Relaxed structures from a DFT study of Sn on Ga's site at the extrinsic stacking fault on (111) in GaAs (F-43m)

They can include metastable forms, forms that only their symmetry keeps from distorting, and reference structures, such as a clean host or a free molecule. Many lattices were held, and may come from another functional. Learned potentials proposed many of the starting structures, and made any amorphous part.

A periodic cell with the fault and a point defect at one site (84 As, 83 Ga and 1 Sn atoms, charge +1), relaxed in r2SCAN:
168
Lattice="12.0318 -6.9465 0 0 13.8931 0 0 0 22.9622" pbc="T T T"
As 6.018 -3.473 2.44
As 10.022 -3.467 2.445
As 4.023 0.003 2.445
As 8.024 0 2.44
As 2.016 3.48 2.445
As 6.02 3.474 2.44
As 10.028 3.463 2.445
As 0.003 6.945 2.44
As 4.013 6.946 2.44
As 8.015 6.949 2.445
As 2.01 10.41 2.446
As 0.004 0 2.582
Ga 8.018 -4.628 3.268
Ga 2.054 -1.184 3.29
Ga 6.027 -1.161 3.268
Ga 10.029 -1.149 3.268
Ga 4.02 2.319 3.268
Ga 8.017 2.31 3.268
Ga 0.004 2.367 3.29
Ga 2.009 5.798 3.268
Ga 6.011 5.785 3.268
Ga 9.985 5.763 3.29
Ga 0.003 9.255 3.269
Ga 4.021 9.257 3.268
As 8.022 -4.63 5.717
As 2.014 -1.161 5.734
As 6.019 -1.158 5.717
As 10.028 -1.156 5.717
As 0.002 2.323 5.733
As 4.014 2.317 5.717
As 8.022 2.315 5.717
As 2.007 5.791 5.718
As 6.017 5.788 5.718
As 10.023 5.785 5.733
As 0.002 9.26 5.717
As 4.014 9.261 5.718
Ga 10.024 -5.786 6.544
Ga 4.022 -2.32 6.55
Ga 8.024 -2.314 6.542
Ga 2.013 1.161 6.545
Ga 6.019 1.157 6.543
Ga 10.027 1.158 6.543
Ga 4.012 4.633 6.543
Ga 2.009 8.105 6.543
Ga 6.018 8.103 6.542
Ga 0.003 11.572 6.545
Ga 0.002 4.641 6.55
Ga 8.015 4.627 6.55
As 10.026 -5.789 9.008
As 4.013 -2.317 9.012
As 8.021 -2.315 9.006
As 2.005 1.158 9.009
As 6.015 1.158 9.007
As 10.026 1.159 9.007
As -0.001 4.634 9.013
As 4.009 4.631 9.008
As 8.018 4.63 9.013
As 2.005 8.105 9.008
As 6.016 8.104 9.007
As 0 11.577 9.009
Ga 8.02 -4.631 9.825
Ga 2.006 -1.158 9.825
Ga 6.017 -1.157 9.826
Ga 10.024 -1.156 9.826
Ga -0.001 2.317 9.825
Ga 4.01 2.316 9.826
Ga 8.02 2.314 9.826
Ga 2.006 5.79 9.826
Ga 6.013 5.79 9.826
Ga 10.025 5.788 9.825
Ga -0.001 9.261 9.826
Ga 4.01 9.26 9.826
As 8.019 -4.631 12.275
As 12.03 -4.631 12.276
As 2.004 -1.158 12.276
As 6.015 -1.157 12.276
As 10.023 -1.157 12.276
As 4.009 2.316 12.277
As 8.019 2.315 12.277
As 12.03 2.315 12.277
As 2.004 5.79 12.277
As 6.013 5.79 12.277
As 10.025 5.789 12.276
As 4.009 9.261 12.276
Ga 12.03 -6.947 13.095
Ga 6.013 -3.473 13.093
Ga 10.024 -3.473 13.093
Ga 4.009 0 13.093
Ga 8.019 0 13.098
Ga 12.029 -0.001 13.094
Ga 2.003 3.474 13.094
Ga 6.015 3.474 13.094
Ga 10.024 3.473 13.094
Ga 4.008 6.947 13.098
Ga 8.018 6.947 13.094
Ga 2.003 10.419 13.093
As 6.011 -3.472 15.563
As 10.023 -3.473 15.564
As -0.001 0 15.566
As 4.011 0.001 15.564
As 8.02 0 15.568
As 12.03 -0.005 15.564
As 2.005 3.474 15.564
As 6.018 3.475 15.564
As 10.025 3.471 15.564
As 4.009 6.946 15.568
As 8.018 6.946 15.564
As 2.004 10.418 15.564
Ga 8.016 -4.629 16.372
Ga 2.006 -1.159 16.373
Ga 6.015 -1.158 16.382
Ga 10.025 -1.158 16.382
Ga -0.001 2.317 16.373
Ga 4.014 2.318 16.372
Ga 8.02 2.315 16.382
Ga 2.004 5.789 16.382
Ga 6.014 5.789 16.382
Ga 10.024 5.788 16.373
Ga -0.001 9.257 16.372
Ga 4.009 9.262 16.382
As 8.009 -4.625 18.829
As 2.015 -1.163 18.835
As 6.018 -1.158 18.84
As 10.026 -1.157 18.84
As 0.001 2.324 18.835
As 4.024 2.323 18.83
As 8.021 2.313 18.841
As 2.006 5.79 18.841
As 6.015 5.788 18.841
As 10.019 5.783 18.835
As 0 9.247 18.83
As 4.012 9.26 18.84
Ga 10.019 -5.785 19.602
Ga 2.015 1.162 19.603
Ga 0.001 11.568 19.603
Ga 4.02 -2.321 19.656
Ga 8.024 -2.313 19.657
Ga 6.019 1.154 19.657
Ga 10.023 1.157 19.657
Ga 0.001 4.64 19.656
Ga 4.009 4.634 19.658
Ga 8.014 4.626 19.656
Ga 2.01 8.104 19.658
Ga 6.014 8.1 19.657
As 9.913 -5.723 22.072
As 4.021 -2.32 22.116
As 8.012 -2.308 22.116
As 10.026 1.143 22.117
As 2.123 1.223 22.074
As 6.032 1.162 22.117
As 0.002 4.639 22.116
As 4.024 4.64 22.117
As 8.017 4.625 22.116
As 2.01 8.089 22.117
As 6.005 8.108 22.116
As 0.004 11.443 22.074
Ga 6.023 -3.477 22.95
Sn 0.002 -0.001 22.944
Ga 8.024 -0.001 22.948
Ga 6.014 3.471 22.95
Ga 4.013 6.946 22.949
Ga 0.002 6.951 22.95
Ga 10.022 -3.42 22.959
Ga 4.064 -0.021 22.959
Ga 9.987 3.44 22.959
Ga 2.015 3.527 22.96
Ga 7.974 6.924 22.959
Ga 2.052 10.386 22.96
